Relaxed surfaces of SrHfS2 (P63/mmc)

Miller indices refer to the conventional cell with roughly a = 3.6 Å, c = 14.7 Å. A slab's termination, or an adsorbate's site, needn't be the most stable one. Unless it was free, the lattice is the bulk crystal's, which may come from another functional.

A (0001) slab (4 Hf, 8 S and 4 Sr atoms), relaxed in r2SCAN:
16
Lattice="3.6649 0 0 0 6.3479 0 0 0 29.9462" pbc="T T F"
Sr 0 0.065 7.788
S 0 2.109 9.79
S 1.832 5.308 9.786
Hf 1.832 3.172 11.298
Hf 0 0.005 11.35
S 0 2.129 12.928
S 1.832 5.278 12.937
Sr 0 0.002 14.968
Sr 1.832 3.172 14.978
S 1.832 1.045 17.018
S 0 4.244 17.009
Hf 0 0.002 18.648
Hf 1.832 3.169 18.596
S 1.832 1.065 20.157
S 0 4.214 20.16
Sr 1.832 3.109 22.159

A (0001) slab (2 Hf, 4 S and 2 Sr atoms), relaxed in r2SCAN with the first 3 atoms held:
8
Lattice="3.6649 0 0 -1.8325 3.1739 0 0 0 27.8952" pbc="T T F"
Sr 0 0 12.922
S 0 2.116 14.973
Hf 0 0 16.559
S 1.832 1.058 7.775
Hf 0 0 9.183
S 1.832 1.058 10.887
S 0 2.116 18.14
Sr 0 0 20.254

A (10-10) slab (8 Hf, 16 S and 8 Sr atoms), relaxed in r2SCAN with the first 12 atoms held:
32
Lattice="3.6649 0 0 0 14.5462 0 0 0 27.0378" pbc="T T F"
Sr 0 0 11.932
Hf 0 3.637 11.932
Sr 0 7.273 11.932
Hf 0 10.91 11.932
S 1.832 2.051 12.99
S 1.832 5.222 12.99
S 0 9.324 14.048
S 0 12.495 14.048
Sr 1.832 0 15.106
Hf 1.832 3.637 15.106
Sr 1.832 7.273 15.106
Hf 1.832 10.91 15.106
S 0 9.325 7.885
S 0 12.494 7.885
Sr 1.832 0.007 8.3
Sr 1.832 7.266 8.3
Hf 1.832 10.91 8.896
Hf 1.832 3.637 9.237
S 0 1.941 9.784
S 0 5.332 9.784
S 1.832 9.295 10.916
S 1.832 12.525 10.916
S 0 2.021 16.121
S 0 5.252 16.121
S 1.832 9.214 17.253
S 1.832 12.605 17.253
Hf 0 10.91 17.801
Hf 0 3.637 18.142
Sr 0 7.28 18.737
Sr 0 14.539 18.737
S 1.832 2.052 19.153
S 1.832 5.221 19.153

A (10-12) slab (8 Hf, 16 S and 8 Sr atoms), relaxed in r2SCAN:
32
Lattice="3.6649 0 0 0 15.871 0 0 0 27.036" pbc="T T F"
S 1.832 1.448 7.959
Hf 0 3.152 8.183
Sr 0 6.856 8.659
Sr 1.832 14.553 8.745
S 1.832 8.922 9.178
S 1.832 4.509 9.335
S 1.832 11.901 10.329
Hf 1.832 2.051 10.631
Hf 0 9.959 10.71
S 0 0.15 10.876
S 0 7.701 11.949
Sr 1.832 5.472 12.016
Sr 0 13.354 11.984
S 0 3.116 12.232
S 0 10.62 13.227
Hf 0 0.789 13.482
Hf 1.832 8.735 13.554
S 1.832 14.774 13.809
S 1.832 6.408 14.804
Sr 0 4.051 15.02
S 1.832 1.823 15.087
Sr 1.832 12.04 15.052
S 1.832 9.374 16.161
Hf 1.832 15.435 16.326
Hf 0 7.473 16.406
S 0 13.493 16.707
S 0 5.014 17.701
S 0 0.602 17.858
Sr 0 10.841 18.291
Sr 1.832 2.667 18.377
Hf 1.832 6.372 18.853
S 0 8.075 19.077

A (10-11) slab (8 Hf, 16 S and 8 Sr atoms), relaxed in r2SCAN with the first 13 atoms held:
32
Lattice="3.6649 0 0 1.8325 14.8885 0 0 0 27.0287" pbc="T T F"
Hf 1.832 2.876 11.576
S 3.665 8.659 11.755
S 3.665 1.102 12.272
Sr 1.832 6.429 12.351
S 3.665 11.757 12.431
S 3.665 4.2 12.948
Hf 1.832 9.982 13.127
Sr 1.832 13.535 13.902
Hf 3.665 2.2 14.677
S 1.832 7.982 14.856
S 1.832 0.425 15.373
Sr 3.665 5.753 15.452
S 1.832 11.08 15.532
Sr 1.832 14.693 7.207
Sr 3.665 7.19 8.801
S 1.832 9.327 8.795
S 1.832 1.677 9.025
Hf 3.665 3.452 8.957
S 1.832 12.486 9.346
S 1.832 4.993 9.859
Hf 3.665 10.636 10.096
Sr 3.665 14.216 10.701
S 1.832 3.573 15.984
Hf 3.665 9.298 16.208
Sr 3.665 12.868 17.402
Hf 1.832 1.619 17.668
S 3.665 7.156 17.92
S 1.832 14.778 18.321
Hf 1.832 8.679 18.835
S 3.665 10.371 18.756
S 3.665 2.966 18.966
Sr 1.832 5.046 19.112
